Relaxed point defects in K2Au3Te3 (R32)

Each is one defect in a periodic cell, named by the atoms that it adds and removes. Nearby atoms may have rearranged, and its site needn't be the most stable one. Unless it was free, the lattice is the bulk crystal's, which may come from another functional.

One K vacancy (Au18K11Te18), relaxed in r2SCAN:
47
Lattice="3.9816 2.2988 -10.3654 3.9816 -11.4938 5.1827 -19.9079 -6.8963 15.5481" pbc="T T T"
Au 6.629 -6.917 -5.203
Au 2.654 -4.582 -5.16
Te 5.308 -4.607 -5.215
Te 1.308 -2.294 -5.163
K 4.104 -6.95 -2.581
K -3.979 -2.289 -2.566
K 0.014 0.018 -2.563
Te 1.336 -11.471 0.027
Au -1.346 -6.908 0.026
Te 1.317 -6.891 0.015
Au -5.293 -4.633 0.022
Te -2.638 -4.586 0.006
Au 2.659 -4.604 -0.017
Te -6.619 -2.321 0.042
Au -1.307 -2.283 -0.028
Au 2.683 -9.172 0.057
K -3.976 -6.909 2.622
K -7.976 -4.599 2.622
K -0.003 -4.452 2.603
Te -6.663 -11.508 5.238
Au -1.334 -11.502 5.167
Te 1.321 -11.505 5.214
Te -10.61 -9.184 5.212
Te -2.642 -9.192 5.207
Au -9.273 -6.884 5.21
Te -6.618 -6.92 5.211
Au -13.3 -4.585 5.159
Te -10.639 -4.607 5.212
Au -5.337 -4.596 5.218
Au -5.292 -13.772 5.261
Au -5.299 -9.239 5.25
K -11.94 -11.506 7.793
K -3.972 -11.495 7.812
K -7.964 -9.217 7.808
Te -10.635 -13.785 10.427
Au -5.301 -13.822 10.401
Au -9.288 -11.5 10.366
Te -6.632 -11.517 10.428
Au -13.305 -9.186 10.42
Te -10.638 -9.207 10.406
Au -17.233 -6.917 10.432
Te -14.587 -6.869 10.382
K -8.091 -13.884 12.998
K -15.931 -9.197 12.972
Te -14.577 -16.115 15.542
Au -13.298 -13.801 15.613
Te -18.567 -9.196 15.565
